Relaxed structures from a DFT study of interstitial W in InAl7N8 (Cm)

They can include metastable forms and reference structures, such as a clean host or a free molecule. Learned potentials proposed many of the starting structures, and made any amorphous part.

A periodic cell (Al28In4N32W, charge +4), relaxed in r2SCAN:
65
Lattice="-5.0701 6.3149 5.4776 5.0701 6.3149 -5.4776 -5.1002 6.3149 -5.4806" pbc="T T T"
Al -0.189 11.211 -8.062
N -0.656 9.472 -7.5
Al -2.576 15.786 -7.371
Al -2.601 9.471 -7.289
Al -2.546 12.684 -7.275
N -0.631 12.731 -7.217
In -5.084 6.321 -5.486
N -2.985 6.33 -5.469
N 1.944 6.339 -5.461
N -3.152 9.471 -5.463
In 0.015 9.472 -5.469
N 2.111 9.471 -5.464
In -5.084 12.621 -5.488
N -2.986 12.613 -5.469
Al 0.025 6.33 -5.42
Al -5.107 9.471 -5.426
N -2.889 15.788 -5.376
Al -2.544 7.913 -4.555
Al -2.543 11.029 -4.556
N -0.67 7.775 -4.494
Al 2.547 7.912 -4.513
N -5.756 7.993 -4.468
N -5.756 10.95 -4.467
N -0.67 11.169 -4.494
Al -2.315 13.976 -4.48
N -5.761 14.333 -4.406
N -5.762 17.239 -4.407
W -4.179 15.789 -4.092
N -3.248 4.674 -2.775
N -3.221 7.874 -2.759
N -3.221 11.07 -2.76
N -3.249 14.27 -2.775
Al 0.038 4.749 -2.658
N 1.95 4.77 -2.665
Al -5.113 7.922 -2.741
Al -0.039 7.877 -2.748
N 1.878 7.896 -2.698
Al -5.113 11.019 -2.74
Al -0.039 11.067 -2.748
Al -5.262 14.048 -2.582
N -0.733 6.312 -1.959
N -5.769 9.47 -1.956
Al -2.63 9.472 -2.008
N -0.734 12.632 -1.959
N -0.717 9.472 -1.945
Al -2.446 3.157 -1.761
N -0.558 3.157 -1.802
Al -2.608 6.348 -1.817
Al -7.616 12.573 -1.798
Al -2.609 12.597 -1.819
N -5.701 12.527 -1.739
Al -0.943 9.472 -0.146
N -3.125 6.29 0.018
In -5.053 9.472 -0.019
N -2.845 9.472 -0.019
Al -5.044 6.297 0.057
Al -2.523 4.715 0.964
Al -2.629 7.819 1.011
Al -2.63 11.126 1.011
Al -7.386 11.281 0.997
N -5.576 7.774 1.05
N -5.577 11.169 1.051
N -3.193 4.733 2.78
Al -5.032 7.88 2.819
N -3.12 7.858 2.812

A periodic cell (Al28In4N32W, charge +4, atomic moments summing to 1.7 μB), relaxed in r2SCAN:
65
Lattice="-5.0701 6.3149 5.4776 5.0701 6.3149 -5.4776 -5.1002 6.3149 -5.4806" pbc="T T T"
Al -0.23 11.227 -8.059
N -0.655 9.471 -7.504
Al -2.615 9.472 -7.287
Al -2.558 12.693 -7.274
Al -2.594 15.786 -7.32
N -0.64 12.742 -7.218
N -2.986 6.317 -5.467
N 1.946 6.34 -5.462
N -3.14 9.472 -5.458
In 0.02 9.472 -5.466
N 2.114 9.472 -5.451
In -5.081 12.621 -5.497
N -2.986 12.626 -5.467
Al 0.023 6.324 -5.419
Al -5.092 9.471 -5.417
N -2.918 15.787 -5.356
Al -2.54 7.897 -4.555
Al -2.54 11.046 -4.555
Al -2.34 14.063 -4.552
N -0.666 7.775 -4.502
Al 2.55 7.912 -4.503
N -5.751 7.99 -4.469
N -5.751 10.953 -4.469
N -0.667 11.169 -4.502
N -5.756 14.348 -4.434
N -5.756 17.225 -4.435
W -4.224 15.787 -3.88
N -3.221 4.675 -2.763
N -3.22 7.87 -2.76
Al -0.033 7.875 -2.755
N -3.22 11.073 -2.76
Al -0.034 11.069 -2.755
N -3.221 14.269 -2.763
Al 0.036 4.754 -2.671
N 1.956 4.771 -2.672
Al -5.114 7.93 -2.74
N 1.877 7.899 -2.696
Al -5.114 11.013 -2.74
Al -5.301 14.03 -2.582
N -0.725 6.314 -1.964
N -5.777 9.471 -1.955
Al -2.628 9.472 -2.018
N -0.707 9.472 -1.954
N -0.726 12.629 -1.964
N -0.533 3.157 -1.797
Al -2.598 6.339 -1.827
Al -7.628 12.565 -1.797
Al -2.598 12.604 -1.827
Al -2.403 3.157 -1.721
N -5.71 12.515 -1.741
Al -0.937 9.472 -0.166
N -3.124 6.288 0.015
In -5.041 9.471 -0.026
N -2.836 9.471 -0.026
In -10.151 12.637 -0.02
Al -5.047 6.304 0.059
Al -7.41 11.195 0.925
Al -2.52 4.717 0.975
N -5.585 7.78 1.043
Al -2.627 7.818 1
Al -2.627 11.125 1
N -5.585 11.163 1.043
N -3.194 4.729 2.781
Al -5.034 7.875 2.807
N -3.114 7.857 2.806

A periodic cell (Al28In4N32W, charge +2, atomic moments summing to 1.7 μB), relaxed in r2SCAN:
65
Lattice="-5.0701 6.3149 5.4776 5.0701 6.3149 -5.4776 -5.1002 6.3149 -5.4806" pbc="T T T"
Al -0.17 11.253 -8.087
N -0.67 9.471 -7.526
Al -2.614 9.471 -7.306
Al -2.567 12.685 -7.28
Al -2.599 15.786 -7.287
N -0.654 12.747 -7.214
N -2.98 6.312 -5.464
N 1.92 6.346 -5.467
N -3.155 9.471 -5.469
In 0.003 9.471 -5.499
N 2.102 9.471 -5.476
In -5.082 12.644 -5.482
N -2.98 12.631 -5.464
Al 0.003 6.331 -5.417
Al -5.117 9.472 -5.437
N -2.767 15.786 -5.388
Al -2.554 7.896 -4.551
Al -2.554 11.047 -4.551
N -0.68 7.788 -4.496
Al 2.537 7.913 -4.519
N -5.762 7.996 -4.482
N -5.762 10.946 -4.482
N -0.68 11.154 -4.496
Al -2.364 14.111 -4.544
N -5.854 14.259 -4.396
N -5.854 17.314 -4.397
W -4.3 15.787 -3.926
N -3.23 7.879 -2.756
N -3.23 11.064 -2.756
N -3.208 4.739 -2.744
Al 0.004 4.761 -2.661
N 1.908 4.77 -2.66
Al -5.123 7.931 -2.748
Al -0.044 7.885 -2.747
N 1.87 7.903 -2.708
Al -5.123 11.012 -2.748
Al -0.044 11.058 -2.747
N -3.208 14.204 -2.744
Al -5.24 14.004 -2.609
N -0.729 6.331 -1.951
N -5.77 9.471 -1.975
Al -2.642 9.472 -1.983
N -0.729 12.612 -1.951
N -0.734 9.472 -1.948
Al -2.477 3.157 -1.794
N -0.578 3.157 -1.806
Al -2.607 6.33 -1.835
Al -7.637 12.573 -1.802
Al -2.607 12.613 -1.835
N -5.724 12.511 -1.736
Al -0.902 9.471 -0.123
N -3.15 6.282 0.011
In -5.104 9.471 -0.013
N -2.863 9.471 -0.02
In -10.152 12.614 -0.004
Al -5.067 6.297 0.06
Al -7.434 11.147 0.933
Al -2.533 4.715 0.958
Al -2.646 7.812 1.006
Al -2.647 11.131 1.006
N -5.588 7.757 1.055
N -5.588 11.186 1.055
N -3.2 4.726 2.769
Al -5.066 7.867 2.816
N -3.162 7.858 2.818

A periodic cell (Al28In4N32W), relaxed in r2SCAN:
65
Lattice="-5.0701 6.3149 5.4776 5.0701 6.3149 -5.4776 -5.1002 6.3149 -5.4806" pbc="T T T"
Al -0.064 11.035 -8.16
Al -2.745 15.562 -7.451
N -0.741 9.486 -7.429
Al -2.614 9.511 -7.3
Al -2.503 12.594 -7.299
N -0.594 12.61 -7.284
N -2.941 6.319 -5.477
In 0.026 9.448 -5.488
N -2.933 12.629 -5.468
Al -5.091 15.795 -5.46
N -3.142 15.785 -5.45
Al 0.03 6.269 -5.439
N 2.137 9.449 -5.424
Al -5.089 9.454 -5.417
N -3.139 9.468 -5.448
In -5.039 12.629 -5.433
N -0.646 7.762 -4.486
Al 2.577 7.849 -4.544
N -5.714 7.945 -4.505
Al -2.508 7.887 -4.526
N -5.699 10.928 -4.454
Al -2.505 11.046 -4.534
N -0.626 11.153 -4.481
Al -2.495 14.224 -4.54
N -5.705 14.348 -4.481
N -5.7 17.26 -4.459
N 1.826 7.72 -2.789
Al -5.087 7.849 -2.753
Al -0.018 4.751 -2.662
N 1.908 4.751 -2.721
Al -0.057 7.807 -2.743
N -3.156 7.897 -2.707
Al -5.045 10.981 -2.694
N -3.138 11.02 -2.734
Al 0.025 11.071 -2.749
N -3.139 14.243 -2.718
Al -5.064 14.279 -2.743
N -3.253 4.709 -2.54
N -5.944 9.303 -2.129
N -0.687 12.633 -2.006
Al -7.632 12.891 -1.955
N -0.721 6.306 -1.881
Al -2.443 9.472 -1.855
Al -2.584 12.622 -1.852
N -5.714 12.794 -1.907
Al -2.479 3.139 -1.763
N -0.575 3.154 -1.769
Al -2.591 6.324 -1.758
N -0.514 9.463 -1.847
W -6.704 11.035 -0.9
Al -5.08 6.32 0.04
In -4.925 9.484 -0.036
N -2.842 9.473 -0.019
N -3.106 12.604 0.002
N -3.124 6.325 0.072
Al -2.474 7.914 0.931
Al -2.469 4.725 0.972
N -5.7 7.812 0.975
Al -2.484 11.049 0.954
Al -7.72 11.072 1.224
N -5.862 11.209 1.196
Al -5.123 7.924 2.725
N -3.231 8.013 2.684
N -3.117 4.762 2.773
In -5.029 6.289 5.42

A periodic cell (Al28In4N32W, charge +6), relaxed in r2SCAN:
65
Lattice="-5.0701 6.3149 5.4776 5.0701 6.3149 -5.4776 -5.1002 6.3149 -5.4806" pbc="T T T"
Al 0.13 11.148 -8.169
N -0.557 9.404 -7.501
Al -2.586 15.793 -7.377
Al -2.511 12.646 -7.312
N -0.619 12.598 -7.333
Al -3.458 9.534 -7.097
Al -4.885 15.825 -5.607
In -5.059 6.33 -5.452
N -2.972 6.333 -5.472
N 1.884 6.407 -5.493
N 2.159 9.484 -5.474
Al -0.168 12.461 -5.527
In -5.025 12.576 -5.505
N -2.906 12.629 -5.452
N -3.027 15.801 -5.462
Al -0.059 6.389 -5.435
In 0.042 9.462 -5.417
N -3.286 9.475 -5.306
Al -5.23 9.472 -5.228
Al -2.428 14.203 -4.572
N -0.695 7.814 -4.455
Al -2.564 7.908 -4.468
Al 2.526 7.914 -4.497
Al -2.566 11.025 -4.454
N -5.786 7.934 -4.407
N -5.781 11.02 -4.411
N -0.71 11.102 -4.441
N -5.505 14.348 -4.386
N -5.849 17.139 -4.412
W -6.644 15.511 -3.567
N -3.096 4.72 -2.728
N 1.912 4.713 -2.728
Al -0.061 4.851 -2.741
Al -5.075 7.895 -2.695
N -3.177 7.912 -2.65
Al -0.008 7.892 -2.722
N 1.89 7.87 -2.708
Al -5.066 11.038 -2.704
Al 0.018 11.049 -2.729
N -2.906 14.226 -2.718
N -3.164 11.018 -2.634
Al -4.729 14.038 -2.591
N -5.785 9.468 -2.011
N -0.707 6.354 -1.918
N -0.659 12.578 -1.909
Al -2.415 3.208 -1.785
N -0.389 3.185 -1.754
Al -2.582 6.338 -1.802
Al -2.462 9.449 -1.79
N -0.552 9.475 -1.794
Al -7.527 12.609 -1.814
N -5.615 12.638 -1.798
Al -2.515 12.568 -1.793
In -5.177 9.611 -0.092
N -3.276 6.19 -0.04
N -2.939 9.429 0.182
Al -3.502 7.73 0.844
Al -7.565 11.098 0.947
Al -2.757 11.234 0.898
Al -2.548 4.761 0.969
N -5.483 7.77 0.966
N -5.696 11.224 1.015
N -3.082 7.997 2.709
N -3.158 4.789 2.769
Al -5.283 7.844 2.815

A periodic cell (Al28In4N32W, charge +1, atomic moments summing to 0.8 μB), relaxed in r2SCAN:
65
Lattice="-5.0701 6.3149 5.4776 5.0701 6.3149 -5.4776 -5.1002 6.3149 -5.4806" pbc="T T T"
Al -0.156 11.233 -8.096
N -0.687 9.471 -7.501
Al -2.618 9.472 -7.304
Al -2.565 12.681 -7.285
Al -2.576 15.786 -7.31
N -0.653 12.739 -7.225
N -2.977 6.319 -5.469
N 1.909 6.339 -5.463
N -3.158 9.472 -5.463
In 0.007 9.472 -5.497
N 2.106 9.471 -5.471
N -2.978 12.624 -5.469
In -5.077 12.657 -5.48
N -2.69 15.786 -5.46
Al -0.011 6.327 -5.419
Al -5.118 9.471 -5.44
Al -0.011 12.616 -5.419
Al -2.413 14.146 -4.56
N -0.678 7.791 -4.49
Al -2.552 7.893 -4.547
Al 2.538 7.904 -4.528
N -5.759 7.993 -4.489
N -5.759 10.95 -4.489
Al -2.552 11.05 -4.547
N -0.678 11.152 -4.49
N -5.874 14.247 -4.402
N -5.874 17.326 -4.402
W -4.264 15.786 -3.862
Al -5.113 7.922 -2.756
N -3.221 7.883 -2.753
Al -5.113 11.02 -2.756
N -3.221 11.06 -2.753
N -3.188 4.768 -2.705
Al -0.013 4.765 -2.667
N 1.891 4.767 -2.658
Al -0.038 7.888 -2.743
N 1.876 7.899 -2.722
Al -0.038 11.055 -2.743
N -3.188 14.175 -2.705
Al -5.226 14.025 -2.619
N -5.745 9.471 -2.006
Al -2.638 9.472 -1.961
N -0.722 6.34 -1.946
N -0.726 9.471 -1.934
N -0.722 12.602 -1.945
Al -2.482 3.157 -1.798
N -0.581 3.157 -1.805
Al -2.601 6.332 -1.831
Al -7.635 12.577 -1.807
Al -2.601 12.61 -1.831
N -5.723 12.519 -1.748
Al -0.864 9.472 -0.095
N -3.161 6.289 0.014
In -5.155 9.471 -0.013
N -2.874 9.472 -0.014
In -10.147 12.6 -0.002
Al -2.532 4.724 0.949
Al -7.484 11.111 0.917
Al -2.65 7.819 1.006
Al -2.65 11.124 1.006
N -5.615 7.75 1.057
N -5.615 11.193 1.057
N -3.194 4.729 2.755
Al -5.083 7.863 2.811
N -3.179 7.861 2.819

A periodic cell (Al28In4N32W, charge +3, atomic moments summing to 0.9 μB), relaxed in r2SCAN:
65
Lattice="-5.0701 6.3149 5.4776 5.0701 6.3149 -5.4776 -5.1002 6.3149 -5.4806" pbc="T T T"
Al -0.174 11.233 -8.087
N -0.649 9.472 -7.515
Al -2.603 9.472 -7.298
Al -2.551 12.684 -7.276
Al -2.584 15.787 -7.304
N -0.636 12.734 -7.22
N -2.98 6.32 -5.466
N 1.938 6.347 -5.464
N -3.141 9.472 -5.463
In 0.018 9.472 -5.483
N 2.114 9.472 -5.463
In -5.08 12.629 -5.491
N -2.98 12.624 -5.466
Al 0.019 6.33 -5.421
Al -5.101 9.472 -5.429
N -2.843 15.786 -5.359
Al -2.54 7.899 -4.552
Al -2.54 11.044 -4.552
N -0.666 7.782 -4.494
Al 2.55 7.915 -4.509
N -5.75 7.995 -4.471
N -5.75 10.948 -4.47
N -0.666 11.161 -4.494
Al -2.345 14.067 -4.537
N -5.808 14.295 -4.419
N -5.807 17.277 -4.418
W -4.262 15.785 -3.951
N -3.209 4.709 -2.755
N -3.218 7.876 -2.757
N -3.218 11.067 -2.757
N -3.208 14.234 -2.754
Al 0.026 4.754 -2.668
N 1.937 4.77 -2.665
Al -5.112 7.928 -2.739
Al -0.032 7.881 -2.746
N 1.882 7.901 -2.696
Al -5.112 11.015 -2.739
Al -0.032 11.062 -2.746
Al -5.244 14.027 -2.61
N -0.722 6.32 -1.959
N -5.766 9.472 -1.959
Al -2.628 9.472 -1.995
N -0.721 12.623 -1.959
N -0.714 9.472 -1.941
Al -2.442 3.157 -1.763
N -0.554 3.157 -1.802
Al -2.598 6.332 -1.832
Al -7.621 12.574 -1.798
Al -2.597 12.611 -1.831
N -5.705 12.525 -1.743
Al -0.916 9.472 -0.134
N -3.132 6.282 0.013
In -5.061 9.472 -0.014
N -2.845 9.472 -0.019
In -10.15 12.628 -0.012
Al -5.052 6.298 0.057
Al -7.415 11.19 0.94
Al -2.521 4.713 0.969
N -5.582 7.767 1.047
Al -2.632 7.811 1.005
Al -2.632 11.133 1.004
N -5.582 11.177 1.047
N -3.188 4.728 2.782
Al -5.044 7.875 2.81
N -3.133 7.858 2.813

A periodic cell (Al28In4N32W, charge +3, atomic moments summing to 2.6 μB), relaxed in r2SCAN:
65
Lattice="-5.0701 6.3149 5.4776 5.0701 6.3149 -5.4776 -5.1002 6.3149 -5.4806" pbc="T T T"
Al -0.199 11.239 -8.063
N -0.665 9.471 -7.506
Al -2.614 9.471 -7.291
Al -2.558 12.694 -7.274
Al -2.596 15.786 -7.297
N -0.642 12.746 -7.218
N -2.975 6.307 -5.462
N 1.939 6.346 -5.467
N -3.14 9.472 -5.457
In 0.023 9.471 -5.475
N 2.118 9.472 -5.46
In -5.071 12.635 -5.491
N -2.974 12.637 -5.462
Al 0.019 6.324 -5.417
Al -5.095 9.472 -5.425
N -2.824 15.787 -5.39
Al -2.539 7.889 -4.554
Al -2.539 11.054 -4.554
Al -2.345 14.113 -4.559
N -0.665 7.781 -4.5
Al 2.554 7.912 -4.509
N -5.746 7.991 -4.476
N -5.746 10.953 -4.476
N -0.665 11.162 -4.5
N -5.803 14.308 -4.425
N -5.804 17.266 -4.426
W -4.294 15.788 -3.879
N -3.209 4.702 -2.751
N -3.216 7.872 -2.758
Al -0.029 7.878 -2.753
N -3.216 11.072 -2.759
Al -0.029 11.065 -2.753
N -3.21 14.242 -2.751
Al 0.029 4.757 -2.667
N 1.942 4.772 -2.663
Al -5.11 7.931 -2.745
N 1.881 7.899 -2.706
Al -5.11 11.012 -2.745
Al -5.27 14.018 -2.584
N -0.717 6.322 -1.958
N -5.765 9.471 -1.972
Al -2.63 9.472 -2.005
N -0.717 12.621 -1.959
N -0.709 9.471 -1.946
N -0.543 3.157 -1.8
Al -2.592 6.329 -1.833
Al -7.628 12.564 -1.796
Al -2.593 12.614 -1.834
Al -2.422 3.157 -1.748
N -5.713 12.51 -1.74
Al -0.927 9.472 -0.148
N -3.131 6.282 0.011
In -5.072 9.471 -0.024
N -2.845 9.471 -0.025
In -10.142 12.623 -0.014
Al -5.052 6.304 0.061
Al -7.415 11.145 0.919
Al -2.516 4.717 0.968
Al -2.639 7.814 1.003
Al -2.639 11.129 1.003
N -5.576 7.77 1.05
N -5.576 11.173 1.05
N -3.19 4.729 2.771
Al -5.041 7.871 2.81
N -3.128 7.856 2.815

A periodic cell (Al28In4N32W, charge +5, atomic moments summing to 0.9 μB), relaxed in r2SCAN:
65
Lattice="-5.0701 6.3149 5.4776 5.0701 6.3149 -5.4776 -5.1002 6.3149 -5.4806" pbc="T T T"
Al -0.244 11.205 -8.037
N -0.667 9.472 -7.489
Al -2.584 15.787 -7.384
Al -2.616 9.472 -7.276
Al -2.552 12.694 -7.275
N -0.634 12.738 -7.216
N -2.99 6.325 -5.47
N 1.951 6.336 -5.46
N -3.152 9.472 -5.455
In 0.018 9.471 -5.455
N 2.111 9.472 -5.457
In -5.085 12.618 -5.495
N -2.99 12.618 -5.471
Al 0.031 6.329 -5.42
Al -5.1 9.472 -5.417
N -2.963 15.786 -5.369
Al -2.544 7.91 -4.559
Al -2.544 11.033 -4.559
N -0.672 7.769 -4.501
Al 2.548 7.911 -4.509
N -5.757 7.988 -4.467
N -5.757 10.955 -4.467
N -0.672 11.174 -4.501
Al -2.301 13.967 -4.491
N -5.714 14.385 -4.421
N -5.714 17.187 -4.421
W -4.156 15.786 -3.993
N -3.26 4.645 -2.791
N -3.223 7.87 -2.762
Al -0.038 7.871 -2.758
N -3.223 11.073 -2.762
Al -0.038 11.072 -2.758
N -3.259 14.298 -2.791
Al 0.049 4.749 -2.659
N 1.968 4.772 -2.67
Al -5.115 7.924 -2.742
N 1.874 7.895 -2.7
Al -5.115 11.019 -2.742
Al -5.314 14.053 -2.56
N -0.735 6.308 -1.965
N -5.778 9.472 -1.956
Al -2.631 9.472 -2.026
N -0.71 9.472 -1.958
N -0.734 12.636 -1.965
N -0.54 3.157 -1.799
Al -2.602 6.363 -1.809
Al -7.622 12.564 -1.797
Al -2.602 12.58 -1.809
Al -2.409 3.157 -1.725
N -5.704 12.52 -1.739
Al -0.971 9.472 -0.181
N -3.119 6.292 0.017
In -5.045 9.472 -0.031
N -2.844 9.472 -0.018
In -10.156 12.641 -0.017
Al -5.039 6.299 0.057
Al -2.522 4.718 0.969
N -5.569 7.783 1.048
Al -2.636 7.821 1.006
Al -2.636 11.122 1.006
N -5.57 11.161 1.048
Al -7.372 11.29 0.986
N -3.196 4.734 2.778
Al -5.021 7.88 2.818
N -3.102 7.857 2.808

A periodic cell (Al28In4N32W, charge +5, atomic moments summing to 0.9 μB), relaxed in r2SCAN:
65
Lattice="-5.0701 6.3149 5.4776 5.0701 6.3149 -5.4776 -5.1002 6.3149 -5.4806" pbc="T T T"
Al -0.06 10.945 -8.349
N -0.696 12.632 -7.574
N -0.791 9.465 -7.487
Al -2.708 12.629 -7.524
Al -2.666 15.781 -7.35
Al -2.666 9.485 -7.348
W -0.631 12.633 -5.697
N -2.787 12.632 -5.553
N -3.016 6.316 -5.476
Al -0.033 6.319 -5.456
In -0.028 9.427 -5.544
N -3.186 9.462 -5.501
N 2.052 9.468 -5.513
N -3.186 15.802 -5.504
Al 2.503 7.891 -4.602
N -5.797 8.028 -4.574
N -5.8 17.231 -4.576
N -0.708 7.791 -4.501
Al -2.576 7.878 -4.544
N -5.706 10.961 -4.482
Al -2.652 10.972 -4.517
N -5.711 14.299 -4.481
Al -2.655 14.292 -4.518
N -0.663 11.176 -4.417
Al -5.127 8.002 -2.871
N 1.828 4.72 -2.794
Al -0.085 4.779 -2.771
Al -0.081 7.853 -2.771
N 1.832 7.911 -2.789
N -3.252 4.733 -2.744
N -3.249 7.9 -2.742
N -3.177 11.024 -2.729
Al -5.101 11.052 -2.728
Al -5.108 14.208 -2.726
N -3.185 14.24 -2.731
Al -0.2 10.876 -2.582
N -0.647 12.63 -2.088
N -0.771 6.317 -1.966
N -5.86 9.483 -2.01
Al -2.679 6.314 -1.861
Al -2.628 12.635 -1.865
Al -2.579 3.208 -1.843
N -0.667 3.274 -1.786
Al -2.578 9.424 -1.84
N -0.666 9.358 -1.785
N -5.657 12.628 -1.829
Al -7.511 12.634 -1.73
In 0.011 6.318 -0.054
In -5.101 9.521 -0.061
Al -0.024 3.178 0.009
Al -0.023 9.449 0.011
N -3.018 9.474 -0.032
N -3.157 12.632 -0.03
In -0.008 12.632 -0.031
N -3.292 6.314 0.107
Al -2.45 4.629 0.872
Al -2.455 7.997 0.879
Al -7.647 11.069 0.933
Al -2.57 11.056 0.875
N -5.779 11.162 0.976
N -5.741 7.776 1.058
Al -4.124 6.312 1.827
N -3.271 4.834 2.678
N -3.279 7.799 2.681
Al -5.27 8.072 2.893

A periodic cell (Al28In4N32W, charge +5, atomic moments summing to 0.8 μB), relaxed in r2SCAN:
65
Lattice="-5.0701 6.3149 5.4776 5.0701 6.3149 -5.4776 -5.1002 6.3149 -5.4806" pbc="T T T"
Al -0.162 10.986 -8.07
N -0.737 9.376 -7.42
Al -2.579 15.709 -7.44
Al -2.598 9.383 -7.296
Al 2.557 9.382 -7.307
Al -2.514 12.609 -7.296
N -0.608 12.603 -7.27
N -2.944 15.593 -5.564
In -0.041 9.397 -5.467
N 2.056 9.43 -5.49
N -3.235 9.468 -5.495
N -3.029 12.577 -5.505
Al -0.089 12.548 -5.411
Al -2.715 8.004 -4.562
Al -2.592 11.013 -4.565
N -0.793 7.606 -4.478
Al 2.522 7.906 -4.53
N -5.813 10.916 -4.518
N -0.721 11.067 -4.476
Al -2.519 14.061 -4.512
N -5.89 14.215 -4.477
N -5.395 17.15 -4.45
N -5.766 7.988 -4.448
Al -1.457 5.956 -3.822
N 1.857 7.811 -2.755
Al -5.131 10.997 -2.796
N -3.242 10.999 -2.775
Al -5.125 14.184 -2.791
N -3.216 14.196 -2.77
N -3.219 4.697 -2.715
Al -5.127 7.843 -2.725
N -3.215 7.818 -2.747
Al -0.023 7.875 -2.698
Al -0.046 10.986 -2.746
N 1.997 4.695 -2.648
Al 0.147 4.581 -2.548
N -0.825 6.202 -2.066
N -5.774 9.43 -2.014
Al -2.621 12.582 -1.954
N -0.744 12.55 -2.039
N -0.698 9.41 -1.866
Al -2.619 9.451 -1.934
Al -7.577 12.561 -1.889
N -5.678 12.586 -1.876
N -0.608 3.07 -1.808
Al -2.765 6.308 -1.678
Al -4.924 12.687 -0.194
In -0.357 12.642 -0.065
N -3.041 12.667 -0.066
Al -0.071 3.136 0.034
In -0.026 6.289 -0.019
In -5.205 9.389 -0.047
Al -0.858 9.396 -0.007
N -2.869 9.462 0.003
N -3.238 6.25 0.085
N -8.028 12.536 0.061
W -8.482 10.822 0.745
Al -2.578 4.678 0.951
N -5.722 7.723 1.021
Al -2.66 7.787 1.024
Al -3.127 11.082 0.964
N -5.169 11.203 1.023
N -3.199 4.685 2.78
Al -5.094 7.811 2.76
N -3.207 7.809 2.82

A periodic cell (Al28In4N32W, charge +4), relaxed in r2SCAN:
65
Lattice="-5.0701 6.3149 5.4776 5.0701 6.3149 -5.4776 -5.1002 6.3149 -5.4806" pbc="T T T"
Al -0.055 11.04 -8.272
N -0.77 9.573 -7.401
N -0.615 12.647 -7.359
Al -2.535 12.652 -7.413
Al -2.582 15.803 -7.421
Al -2.605 9.546 -7.285
N -3.111 12.617 -5.576
N -3.235 9.453 -5.484
In -0.045 9.526 -5.468
N 2.051 9.488 -5.474
N -2.874 15.825 -5.52
Al -0.08 6.348 -5.421
N 1.845 6.332 -5.414
W -3.384 14.27 -4.699
Al -2.595 7.893 -4.572
Al -2.728 10.966 -4.579
N -0.722 7.839 -4.495
Al 2.492 7.912 -4.549
N -5.81 7.991 -4.528
N -0.791 11.341 -4.497
N -5.866 17.31 -4.489
N -5.766 10.918 -4.448
N -5.459 14.34 -4.412
Al -1.359 13.038 -3.854
N -3.218 4.716 -2.773
Al -5.13 7.916 -2.803
N -3.239 7.914 -2.778
Al -0.038 7.922 -2.766
Al -0.029 4.78 -2.738
N 1.856 4.767 -2.71
N 1.873 7.91 -2.739
Al -0.032 11.049 -2.709
Al -5.128 11.067 -2.725
N -3.221 11.094 -2.749
Al -5.278 14.258 -2.569
N -3.381 14.273 -2.585
N -0.742 6.359 -2.07
N -0.812 12.738 -2.084
Al -2.607 6.323 -1.978
N -5.774 9.475 -2.017
Al -2.605 9.471 -1.939
N -0.679 9.499 -1.876
Al -2.55 3.194 -1.826
N -0.616 3.21 -1.815
Al -7.58 12.6 -1.801
N -5.696 12.605 -1.78
Al -2.79 12.662 -1.731
Al -4.875 6.227 -0.216
N -2.997 6.224 -0.083
In -0.383 6.269 -0.084
Al -0.071 3.15 0.033
N -2.834 9.442 -0.015
In -5.191 9.498 -0.048
Al -0.819 9.477 0.001
N -8.106 12.617 -0.013
In -0.035 12.618 -0.035
Al -2.536 4.68 0.96
N -5.014 7.705 1.016
Al -3.058 7.823 0.97
Al -7.593 11.109 0.958
Al -2.641 11.106 0.984
N -5.724 11.172 1.005
N -3.216 4.773 2.738
N -3.033 7.899 2.857
Al -4.875 8.033 2.936

A periodic cell (Al28In4N32W), relaxed in r2SCAN:
65
Lattice="-5.0701 6.3149 5.4776 5.0701 6.3149 -5.4776 -5.1002 6.3149 -5.4806" pbc="T T T"
Al -0.026 11.042 -8.289
Al -2.437 9.332 -7.841
N -0.63 9.418 -7.571
Al 2.503 9.454 -7.372
Al -2.515 12.582 -7.282
Al -2.647 15.744 -7.252
N -0.61 12.523 -7.234
W -4.221 9.693 -6.324
N -2.959 6.33 -5.472
In -5.067 6.596 -5.489
In -0.156 9.468 -5.536
N 2.152 9.406 -5.435
N -2.928 12.62 -5.439
Al -0.055 12.618 -5.441
N -3.18 15.768 -5.432
N -2.745 9.497 -5.174
N -5.688 14.202 -4.583
N -5.703 17.301 -4.566
Al -2.551 14.207 -4.533
N -0.555 7.745 -4.439
Al 2.191 7.701 -4.387
Al -2.47 7.82 -4.449
Al -2.438 11.147 -4.404
N -0.544 11.168 -4.401
N -6.072 11.015 -4.209
N -6.17 7.696 -4.106
N 1.927 4.763 -2.858
Al -0.051 4.894 -2.862
N -3.21 4.698 -2.751
Al -5.067 14.133 -2.827
N -3.244 7.863 -2.707
N -3.219 11.045 -2.679
N -3.188 14.194 -2.731
Al -5.161 7.82 -2.601
N 1.767 7.833 -2.556
Al -0.086 7.891 -2.634
Al -5.141 11.018 -2.642
Al -0.051 11.051 -2.616
N -0.667 3.221 -2.077
N -0.8 6.331 -1.975
Al -2.656 6.262 -1.85
N -5.811 9.428 -1.894
N -0.751 12.639 -1.944
Al -2.553 9.451 -1.849
N -0.659 9.469 -1.808
Al -7.579 12.585 -1.84
N -5.679 12.637 -1.816
Al -2.624 12.637 -1.815
N -3.218 6.267 -0.053
In 0.038 6.021 -0.041
N -2.937 9.427 -0.009
Al -0.02 9.447 0.018
In -5.04 9.454 0.049
Al -5.149 12.603 -0.021
N -3.247 12.562 -0.026
Al -1.009 2.998 0.579
Al -2.451 7.771 0.776
Al -2.466 11.065 0.825
Al -7.666 11.035 0.917
N -5.795 11.167 0.927
N -5.746 7.762 0.999
Al -2.791 4.807 1.056
N -3.088 7.681 2.527
Al -5.031 7.804 2.703
N -3.259 4.704 2.886
